Relaxed surfaces of Ti3AlN2 (P63/mmc)

Miller indices refer to the conventional cell with roughly a = 3.0 Å, c = 18.5 Å. A slab's termination, or an adsorbate's site, needn't be the most stable one. Unless it was free, the lattice is the bulk crystal's, which may come from another functional.

A (0001) slab with CO added as an adsorbate (Al8CN16OTi24), relaxed in RPBE with the first 24 atoms held:
50
Lattice="6.0368 0 0 -3.0184 5.228 0 0 0 31.0637" pbc="T T F"
Al 0 0 6.103
Al 3.018 0 6.103
Al -1.509 2.614 6.103
Al 1.509 2.614 6.103
Ti 1.509 0.871 8.334
Ti 4.528 0.871 8.334
Ti 0 3.485 8.334
Ti 3.018 3.485 8.334
N 0 1.743 9.499
N 3.018 1.743 9.499
N -1.509 4.357 9.499
N 1.509 4.357 9.499
Ti 0 0 10.755
Ti 3.018 0 10.755
Ti -1.509 2.614 10.755
Ti 1.509 2.614 10.755
N 1.509 0.871 12.014
N 4.528 0.871 12.014
N 0 3.485 12.014
N 3.018 3.485 12.014
Ti 0 1.743 13.154
Ti 3.018 1.743 13.154
Ti -1.509 4.357 13.154
Ti 1.509 4.357 13.154
Al 0 0 15.412
Al 3.02 0 15.412
Al -1.509 2.615 15.412
Al 1.51 2.616 15.412
Ti -0.002 1.741 17.669
Ti 3.024 1.741 17.67
Ti -1.508 4.354 17.674
Ti 1.511 4.363 17.674
N 1.511 0.879 18.816
N 4.529 0.877 18.824
N -0.002 3.488 18.817
N 3.023 3.488 18.817
Ti 1.51 2.622 20.048
Ti 0.021 0.001 20.067
Ti 2.999 0.001 20.067
Ti -1.508 2.623 20.073
N -0.004 1.744 21.333
N 3.025 1.744 21.333
N -1.508 4.364 21.344
N 1.511 4.361 21.316
Ti 4.529 0.81 22.478
Ti 1.509 1.006 22.521
Ti 0.005 3.479 22.504
Ti 3.017 3.477 22.504
C 1.51 2.571 23.749
O 1.511 3.877 24.061

A (0001) slab with CO added as an adsorbate (Al8CN16OTi24), relaxed in RPBE with the first 24 atoms held:
50
Lattice="6.0368 0 0 -3.0184 5.228 0 0 0 31.0637" pbc="T T F"
Al 0 0 6.103
Al 3.018 0 6.103
Al -1.509 2.614 6.103
Al 1.509 2.614 6.103
Ti 1.509 0.871 8.334
Ti 4.528 0.871 8.334
Ti 0 3.485 8.334
Ti 3.018 3.485 8.334
N 0 1.743 9.499
N 3.018 1.743 9.499
N -1.509 4.357 9.499
N 1.509 4.357 9.499
Ti 0 0 10.755
Ti 3.018 0 10.755
Ti -1.509 2.614 10.755
Ti 1.509 2.614 10.755
N 1.509 0.871 12.014
N 4.528 0.871 12.014
N 0 3.485 12.014
N 3.018 3.485 12.014
Ti 0 1.743 13.154
Ti 3.018 1.743 13.154
Ti -1.509 4.357 13.154
Ti 1.509 4.357 13.154
Al 0.002 0 15.415
Al 3.019 0 15.414
Al -1.508 2.616 15.415
Al 1.512 2.616 15.415
Ti 0 1.743 17.677
Ti 3.02 1.74 17.677
Ti -1.502 4.361 17.671
Ti 1.507 4.359 17.677
N 1.514 0.87 18.816
N 4.529 0.872 18.816
N 0.001 3.49 18.816
N 3.022 3.488 18.808
Ti 1.511 2.615 20.032
Ti 3.028 0.006 20.118
Ti -1.517 2.63 20.077
Ti -3.008 5.213 20.077
N 0.019 1.754 21.227
N 3.038 1.754 21.362
N -1.535 4.342 21.372
N 1.529 4.368 21.362
Ti 1.496 0.882 22.453
Ti 2.949 3.445 22.456
Ti 0.003 3.469 22.453
Ti 4.698 0.97 22.583
C 0.021 1.755 23.841
O 1.199 2.435 23.937
